Computed properties of Pd2InTe (P-6m2)

This crystal was built from Pd2BiTe (P-6m2; itself a constructed crystal) by replacing Bi by In.

How was it computed?
Our DFT code relaxed the cell in r2SCAN, with our DFT code's soft PAW datasets, plane waves to 500 eV, Gaussian smearing of 0.1 eV. A copy was also relaxed with the hybrid HSE06 (our DFT code), PBEsol (our DFT code) and the machine-learned potential MACE-MPA-0.

Computing times, on virtual CPUs of a shared Intel Xeon server
Method | k-points | One run
r2SCAN (our DFT code) | 10×10×6 | 81 s on 1 CPU
r2SCAN (VASP) | 10×10×6 | not given
PBEsol (our DFT code) | 10×10×6 | 53 s on 1 CPU
OFR2 (VASP) | 10×10×6 | not given
r2SCAN+D3(BJ)-ATM+SOC (our DFT code) | 10×10×6 | 2 min on 1 CPU
HSE06 (our DFT code) | 8×8×5 | 1.8 min on 2 CPUs
MACE-MPA-0 | n/a | under 1 s on 1 CPU
One run is the wall time to compute the 4-atom cell from scratch, at fixed geometry with those k-points, plus any analysis of its bands, orbitals and charges, which differs between methods.

The Fermi velocity is from interpolated bands, which at times puts it 10 to 20% too low. HSE06 tends to make a metal's bands too wide and its moments too large, so a GGA is often nearer to measurement. The density of states is a broadened average over interpolated bands, and can be 20% or more from the value at the Fermi level itself.

Where are the atoms?
The crystal is hexagonal (P-6m2). Its primitive cell in POSCAR format:
Pd2InTe
1.0
3.5441 2.0462 0
-3.5441 2.0462 0
0 0 5.7056
Pd Te In
2 1 1
Direct
0 0 0.2505
0 0 0.7495
0.6667 0.3333 0.5
0.3333 0.6667 0

What does the calculation predict?
Property | r2SCAN | HSE06 | PBEsol | MACE-MPA-0
Formation energy (eV/atom) | −0.467 | −0.583 | −0.437 | −0.425
Volume per atom (Å³) | 20.69 | 20.52 | 20.15 | 21.39
Bulk modulus (GPa) | 107 | 107 | 115 | 76
Density of states at E_F (states/eV per atom) | 0.50 | 0.38 | 0.51 | n/a
Shear modulus (GPa) | 29 | 31 | n/a | 20
Debye temperature from elasticity (K) | 218 | 224 | n/a | 181
Highest phonon at Γ (cm⁻¹) | n/a | 177 | 199 | 161
Mean Fermi velocity (10⁵ m/s) | 5.3 | 6.4 | 5.3 | n/a

It has no band gap in r2SCAN, and the states at the Fermi level are mainly Pd d and Te p. It has none in HSE06 either. Local-orbital BLYP in the program SIESTA disagrees on the volume per atom, giving 23.13 Å³.

What is known of its stability?
At 0 K, PBEsol finds no imaginary vibration at the zone centre.